Ag4CuAuNb2Te8 (I-4m2)

This crystal was modelled from Ag2CuVTe4 (Cmm2; itself a constructed crystal) by replacing 50% of the Cu by Au in an ordered pattern, then replacing V by Nb.

How was it computed?
Structure relaxed by r2SCAN in the program VASP. Also run on that structure: the hybrid HSE06 (VASP). Relaxed separately: PBEsol (VASP).

Computing times, on virtual CPUs of a shared Intel Xeon server
Method | k-points | One run
r2SCAN (VASP) | 5×5×5 | 9.6 min on 16 CPUs
PBEsol (VASP) | 5×5×5 | 4.1 min on 8 CPUs
HSE06 (VASP) | 3×3×3 | 23 min on 16 CPUs
One run is the wall time to compute the 16-atom cell from scratch, at fixed geometry with those k-points, plus any analysis of its bands, orbitals and charges, which differs between methods.

Spin-orbit coupling is left out of the properties listed below, though the crystal holds Te.

What does the calculation predict?
Property | Method and value
Band gap (eV) | r2SCAN gives 1.18, HSE06 gives 1.65, PBEsol gives 0.96
Formation energy (eV/atom) | r2SCAN gives −0.325, PBEsol gives −0.212
Volume per atom (Å³) | r2SCAN gives 31.47, PBEsol gives 29.74
Harmonic-mean hole mass (m_e) | r2SCAN gives 0.44, PBEsol gives 0.47

In r2SCAN the gap is indirect; the conduction edge is mainly Nb d.

What is known of its stability?
At 0 K, the machine-learned potential PET-OMat-S finds no imaginary vibration at the zone centre.

Where are the atoms?
The crystal is tetragonal (I-4m2). Its primitive cell in fractional coordinates:
a, b, c = 8.87, 8.87, 8.87 Å; α, β, γ = 61.4°, 92.45°, 61.4°
Nb 0.4995 0 0.4995
Nb 0.998 0 0.998
Au 0.2487 0 0.2487
Cu 0.7487 0 0.7487
Ag 0.7451 0.5 0.7523
Ag 0.2523 0.5 0.2451
Ag 0.2523 0.9928 0.7523
Ag 0.7451 0.0072 0.2451
Te 0.1228 0.2458 0.877
Te 0.6314 0.2368 0.3947
Te 0.1228 0.7542 0.3686
Te 0.6314 0.7632 0.8682
Te 0.6292 0.2368 0.866
Te 0.1289 0.2458 0.3746
Te 0.1027 0.7632 0.866
Te 0.6204 0.7542 0.3746